Relaxed point defects in TeAl2W3Li2O16 (Cmm2)

Each is one defect in a periodic cell, named by the atoms that it adds and removes. Nearby atoms may have rearranged, and its site needn't be the most stable one. Unless it was free, the lattice is the bulk crystal's, which may come from another functional.

One O vacancy (Al10Li10O79Te5W15), relaxed in r2SCAN:
119
Lattice="9.6364 -3.2565 0 3.2121 9.7694 0 16.0606 9.7694 11.7935" pbc="T T T"
Te 6.45 0.006 0.121
Te 3.188 3.261 0.114
Te 9.631 3.303 0.121
Te 6.428 6.539 0.133
Te 12.849 6.623 0.199
Li 9.636 0.239 1.432
Li 9.584 6.519 1.438
Li 6.494 9.761 1.432
O 6.455 1.245 1.515
O 3.201 1.997 1.489
O 9.645 2.069 1.518
Li 6.411 3.269 1.45
Li 12.851 3.252 1.486
O 3.185 4.492 1.515
O 9.629 4.537 1.52
O 6.414 5.282 1.514
O 6.431 7.772 1.534
O 9.65 8.521 1.505
O 12.851 5.387 1.617
Al 12.843 -0.041 2.943
Al 9.643 3.289 2.964
Al 6.424 6.51 2.965
O 14.169 9.71 3.049
Al 9.641 9.763 2.956
O 5.084 3.251 3.076
O 7.77 3.268 3.087
O 11.519 3.271 3.101
O 14.182 3.257 3.109
O 8.309 6.517 3.098
O 11.016 6.548 3.103
O 14.681 6.548 3.1
O 11.524 9.713 3.06
O 7.753 9.768 3.085
Al 12.848 6.28 3.214
W 12.845 3.16 4.306
W 9.644 6.52 4.292
W 16.056 6.491 4.282
W 12.852 9.754 4.274
W 9.636 13.014 4.266
O 16.067 1.954 4.44
O 9.659 4.562 4.442
O 16.045 4.565 4.442
O 12.846 7.768 4.449
O 9.626 8.47 4.438
O 16.065 8.465 4.419
O 16.047 11.03 4.417
O 9.647 11.064 4.422
O 12.85 11.692 4.419
O 12.853 5.133 4.583
O 14.197 3.202 5.809
O 17.944 3.248 5.783
O 10.98 6.538 5.818
O 14.722 6.544 5.814
O 17.39 6.53 5.78
O 11.506 9.749 5.781
O 14.184 9.72 5.776
O 17.935 9.745 5.784
O 10.977 13.012 5.78
O 14.716 12.974 5.801
W 16.064 3.224 6.088
W 19.27 6.514 6.079
W 12.852 6.551 6.144
W 16.066 9.693 6.078
W 12.844 13.021 6.084
Li 19.269 3.27 7.336
Li 16.066 6.494 7.341
Li 12.834 9.787 7.336
Li 19.293 9.767 7.336
O 16.054 10.995 7.336
Li 16.058 13.044 7.303
O 16.084 4.506 7.383
O 19.248 5.284 7.413
O 19.278 7.757 7.399
O 16.068 8.505 7.444
O 12.848 11.797 7.421
O 19.286 11.794 7.438
O 12.833 14.28 7.383
O 12.858 5.292 7.452
O 12.845 7.773 7.471
Al 19.281 6.527 8.88
Al 16.066 9.778 8.854
Al 22.471 9.805 8.871
Al 19.286 13.08 8.877
Al 16.054 16.286 8.921
O 21.138 6.517 9
O 17.393 6.559 9.034
O 14.181 9.76 8.974
O 17.952 9.765 8.973
O 20.624 9.791 9
O 23.807 13.041 9.011
O 14.705 13.144 8.97
O 17.422 13.149 8.973
O 21.15 13.052 9.007
O 17.944 16.333 9.04
O 16.065 11.149 10.078
W 16.062 12.999 10.148
W 22.504 6.543 10.214
W 19.261 9.779 10.221
W 22.48 13.047 10.237
O 19.281 7.786 10.327
O 22.514 8.528 10.314
O 22.502 11.056 10.349
O 19.259 11.796 10.318
O 25.674 14.307 10.34
O 22.461 15.037 10.348
W 19.273 16.348 10.261
O 16.069 8.593 10.412
O 25.703 11.811 10.38
O 19.27 14.335 10.36
O 18.074 9.735 11.689
O 24.439 9.723 11.709
O 20.608 9.781 11.688
O 17.321 12.981 11.709
O 21.174 13.031 11.704
O 23.762 13.062 11.714
O 27.628 13.09 11.736
O 26.909 16.244 11.685
O 20.562 16.332 11.737
O 24.384 16.309 11.696
